Relaxed structures from a DFT study of the reaction Cl* + H* → HCl(g) (recombinative desorption) at two neighbouring top atoms (Si-Cl and Si-H) on otherwise H-covered 4H-SiC(0001)

They can include metastable forms and reference structures, such as a clean host or a free molecule. Learned potentials proposed many of the starting structures, and made any amorphous part.

A slab (C48ClH23Si48), relaxed in r2SCAN+rVV10 with the first 36 atoms held:
120
Lattice="10.6518 0 0 -5.3259 9.2247 0 0 0 25" pbc="T T F"
H 1.775 0 6
H 7.101 0 6
H -0.888 1.538 6
H 4.438 1.538 6
H 1.775 3.075 6
H 7.101 3.075 6
H -0.888 4.612 6
H 4.438 4.612 6
H -3.551 6.15 6
H 1.775 6.15 6
H -0.888 7.687 6
H 4.438 7.687 6
C 1.775 0 7.08
C 7.101 0 7.08
C -0.888 1.538 7.08
C 4.438 1.538 7.08
C 1.775 3.075 7.08
C 7.101 3.075 7.08
C -0.888 4.612 7.08
C 4.438 4.612 7.08
C -3.551 6.15 7.08
C 1.775 6.15 7.08
C -0.888 7.687 7.08
C 4.438 7.687 7.08
Si 3.551 0 7.707
Si 8.877 0 7.707
Si 0.888 1.538 7.707
Si 6.213 1.538 7.707
Si -1.775 3.075 7.707
Si 3.551 3.075 7.707
Si 0.888 4.612 7.707
Si 6.213 4.612 7.707
Si -1.775 6.15 7.707
Si 3.551 6.15 7.707
Si -4.438 7.687 7.707
Si 0.888 7.687 7.707
C 3.55 0.001 9.589
C 8.877 0 9.589
C 0.888 1.538 9.589
C 6.213 1.538 9.589
C -1.775 3.075 9.589
C 3.55 3.075 9.589
C 0.888 4.612 9.589
C 6.213 4.612 9.589
C -1.775 6.15 9.589
C 3.55 6.149 9.588
C -4.438 7.688 9.588
C 0.887 7.687 9.589
Si 0 0.001 10.223
Si 5.325 0 10.222
Si 2.663 1.538 10.224
Si 7.989 1.538 10.222
Si 0 3.075 10.224
Si 5.325 3.075 10.223
Si -2.663 4.612 10.222
Si 2.663 4.612 10.223
Si 0 6.149 10.223
Si 5.326 6.15 10.222
Si -2.663 7.688 10.222
Si 2.663 7.687 10.222
C 0 0.001 12.113
C 5.325 0 12.111
C 2.663 1.538 12.115
C 7.989 1.538 12.111
C 0 3.075 12.115
C 5.325 3.075 12.113
C -2.663 4.612 12.111
C 2.662 4.612 12.115
C 0 6.149 12.113
C 5.325 6.15 12.111
C -2.663 7.688 12.111
C 2.663 7.687 12.111
Si 3.551 0 12.742
Si 8.876 0 12.738
Si 0.887 1.537 12.742
Si 6.214 1.537 12.738
Si -1.776 3.075 12.741
Si 3.551 3.075 12.742
Si 0.887 4.613 12.743
Si 6.214 4.613 12.738
Si -1.776 6.15 12.738
Si 3.551 6.15 12.741
Si -4.438 7.687 12.738
Si 0.888 7.688 12.739
C 3.551 0 14.626
C 8.876 -0.001 14.619
C 0.889 1.539 14.636
C 6.214 1.538 14.619
C -1.776 3.075 14.626
C 3.549 3.075 14.637
C 0.889 4.611 14.637
C 6.215 4.612 14.62
C -1.776 6.151 14.62
C 3.551 6.15 14.626
C -4.439 7.687 14.619
C 0.887 7.688 14.62
Si 7.101 0 15.24
Si 4.444 1.532 15.249
Si 9.757 1.535 15.249
Si 1.775 3.075 15.223
Si 7.1 3.075 15.242
Si -0.895 4.615 15.249
Si 4.444 4.618 15.249
Si -3.551 6.15 15.239
Si 1.777 6.158 15.249
Si -0.887 7.686 15.242
Si 4.439 7.689 15.242
Si -3.549 9.217 15.249
H 7.102 0.001 16.73
H 4.472 1.522 16.737
H 9.735 1.517 16.736
H 7.096 3.075 16.732
H -0.918 4.634 16.737
H 4.471 4.628 16.737
H -3.551 6.15 16.73
H 1.773 6.187 16.737
H -0.885 7.682 16.733
H 4.442 7.692 16.732
H -3.555 9.189 16.737
Cl 1.775 3.073 17.297

A slab (C48H22Si48), relaxed in r2SCAN+rVV10 with the first 36 atoms held:
118
Lattice="10.6518 0 0 -5.3259 9.2247 0 0 0 25" pbc="T T F"
H 1.775 0 6
H 7.101 0 6
H -0.888 1.538 6
H 4.438 1.538 6
H 1.775 3.075 6
H 7.101 3.075 6
H -0.888 4.612 6
H 4.438 4.612 6
H -3.551 6.15 6
H 1.775 6.15 6
H -0.888 7.687 6
H 4.438 7.687 6
C 1.775 0 7.08
C 7.101 0 7.08
C -0.888 1.538 7.08
C 4.438 1.538 7.08
C 1.775 3.075 7.08
C 7.101 3.075 7.08
C -0.888 4.612 7.08
C 4.438 4.612 7.08
C -3.551 6.15 7.08
C 1.775 6.15 7.08
C -0.888 7.687 7.08
C 4.438 7.687 7.08
Si 3.551 0 7.707
Si 8.877 0 7.707
Si 0.888 1.538 7.707
Si 6.213 1.538 7.707
Si -1.775 3.075 7.707
Si 3.551 3.075 7.707
Si 0.888 4.612 7.707
Si 6.213 4.612 7.707
Si -1.775 6.15 7.707
Si 3.551 6.15 7.707
Si -4.438 7.687 7.707
Si 0.888 7.687 7.707
C 3.551 -0.001 9.588
C 8.878 0.001 9.59
C 0.888 1.537 9.59
C 6.214 1.537 9.588
C 3.551 3.074 9.59
C 8.875 3.074 9.588
C 0.886 4.612 9.59
C 6.214 4.612 9.587
C -1.776 6.15 9.588
C 3.55 6.151 9.587
C -4.439 7.688 9.59
C 0.889 7.688 9.588
Si 0.001 0.001 10.228
Si 5.326 -0.001 10.226
Si 2.664 1.533 10.224
Si 7.989 1.536 10.225
Si -0.003 3.073 10.221
Si 5.329 3.075 10.218
Si -2.663 4.613 10.223
Si 2.664 4.614 10.217
Si 5.325 6.149 10.222
Si -0.002 6.153 10.218
Si -2.663 7.688 10.227
Si 2.664 7.689 10.225
C 0.002 0.003 12.124
C 2.67 1.534 12.119
C 7.989 1.537 12.116
C -0.003 3.071 12.111
C 5.333 3.074 12.111
C -2.663 4.613 12.113
C 2.662 4.613 12.11
C 5.324 6.148 12.102
C -0.004 6.158 12.11
C -2.663 7.687 12.113
C 2.666 7.69 12.115
C 0 9.223 12.111
Si 0.901 1.53 12.749
Si 6.214 1.53 12.743
Si 3.56 3.074 12.712
Si 8.873 3.075 12.742
Si 0.878 4.62 12.705
Si 6.213 4.618 12.74
Si -1.781 6.154 12.747
Si 3.557 6.154 12.738
Si 0.89 7.693 12.742
Si 8.88 0.002 12.752
Si -4.434 7.686 12.755
Si -1.779 9.215 12.768
C 8.885 0.003 14.639
C 6.211 1.535 14.626
C 3.561 3.074 14.638
C 8.874 3.073 14.627
C 0.874 4.635 14.629
C 6.211 4.608 14.622
C -1.778 6.151 14.631
C 3.551 6.151 14.621
C 0.891 7.686 14.625
C 6.209 7.67 14.606
C -1.775 9.215 14.632
C 0.897 1.526 14.681
Si 1.761 3.075 14.906
Si 7.104 0 15.248
Si 7.094 3.073 15.243
Si 4.446 4.63 15.246
Si 1.788 6.169 15.245
Si 7.089 6.158 15.246
Si 4.438 1.501 15.256
Si 9.757 1.543 15.277
Si -0.912 4.613 15.25
Si -0.89 7.694 15.256
Si 4.46 7.686 15.252
Si -3.555 9.173 15.44
H 7.094 -0.001 16.739
H 4.455 1.542 16.743
H 7.098 3.075 16.734
H -0.882 4.608 16.739
H 4.44 4.616 16.736
H 1.779 6.146 16.735
H 7.088 6.145 16.736
H -0.87 7.679 16.746
H 4.449 7.668 16.741
H 9.739 1.563 16.763

A slab (C48H22Si48), relaxed in r2SCAN+rVV10 with the first 36 atoms held:
118
Lattice="10.6518 0 0 -5.3259 9.2247 0 0 0 25" pbc="T T F"
H 1.775 0 6
H 7.101 0 6
H -0.888 1.538 6
H 4.438 1.538 6
H 1.775 3.075 6
H 7.101 3.075 6
H -0.888 4.612 6
H 4.438 4.612 6
H -3.551 6.15 6
H 1.775 6.15 6
H -0.888 7.687 6
H 4.438 7.687 6
C 1.775 0 7.08
C 7.101 0 7.08
C -0.888 1.538 7.08
C 4.438 1.538 7.08
C 1.775 3.075 7.08
C 7.101 3.075 7.08
C -0.888 4.612 7.08
C 4.438 4.612 7.08
C -3.551 6.15 7.08
C 1.775 6.15 7.08
C -0.888 7.687 7.08
C 4.438 7.687 7.08
Si 3.551 0 7.707
Si 8.877 0 7.707
Si 0.888 1.538 7.707
Si 6.213 1.538 7.707
Si -1.775 3.075 7.707
Si 3.551 3.075 7.707
Si 0.888 4.612 7.707
Si 6.213 4.612 7.707
Si -1.775 6.15 7.707
Si 3.551 6.15 7.707
Si -4.438 7.687 7.707
Si 0.888 7.687 7.707
C 3.551 0 9.589
C 8.876 0 9.589
C 0.888 1.537 9.589
C 6.214 1.537 9.588
C -1.775 3.075 9.589
C 3.551 3.075 9.589
C 0.888 4.613 9.589
C 6.214 4.612 9.588
C -1.776 6.15 9.589
C 3.55 6.15 9.589
C -4.438 7.687 9.589
C 0.888 7.687 9.588
Si -0.001 -0.001 10.222
Si 5.327 0 10.222
Si 2.663 1.537 10.223
Si 7.989 1.537 10.223
Si -0.001 3.076 10.222
Si 5.327 3.075 10.222
Si -2.663 4.612 10.223
Si 2.663 4.612 10.223
Si 5.325 6.149 10.222
Si 0 6.151 10.222
Si -2.663 7.687 10.223
Si 2.663 7.687 10.223
C 5.327 0 12.111
C 2.663 1.537 12.115
C 7.99 1.537 12.113
C -0.001 3.076 12.112
C 5.327 3.075 12.111
C -2.663 4.613 12.113
C 2.663 4.612 12.114
C 5.325 6.148 12.111
C -0.001 6.152 12.111
C -2.663 7.688 12.114
C 2.663 7.687 12.113
C 5.325 9.223 12.112
Si 3.551 0 12.74
Si 8.876 0 12.742
Si 0.888 1.538 12.737
Si 6.214 1.537 12.741
Si -1.775 3.075 12.742
Si 3.551 3.075 12.74
Si 0.887 4.613 12.738
Si 6.214 4.612 12.74
Si -1.775 6.15 12.742
Si 3.551 6.15 12.742
Si -4.439 7.687 12.738
Si 0.888 7.687 12.741
C 3.559 0 14.628
C 8.877 0 14.627
C 0.88 1.537 14.626
C 6.215 1.538 14.625
C -1.775 3.075 14.627
C 3.559 3.075 14.627
C 0.883 4.621 14.625
C 6.214 4.612 14.625
C 3.55 6.149 14.627
C -1.776 6.151 14.627
C 0.888 7.688 14.625
C 6.209 7.679 14.625
Si 7.101 0 15.244
Si 1.775 3.079 15.222
Si 7.101 3.075 15.244
Si -0.89 4.613 15.248
Si 4.441 4.614 15.248
Si 7.101 6.147 15.247
Si 1.776 6.153 15.247
Si -0.885 7.685 15.249
Si 4.436 7.686 15.248
Si -3.55 9.221 15.222
Si 4.443 1.538 15.251
Si 9.76 1.538 15.252
H 7.1 0 16.735
H 4.446 1.538 16.741
H 9.76 1.538 16.742
H 7.1 3.075 16.735
H -0.889 4.614 16.739
H 4.443 4.614 16.739
H 7.1 6.147 16.738
H 1.774 6.153 16.738
H -0.883 7.685 16.739
H 4.437 7.686 16.739
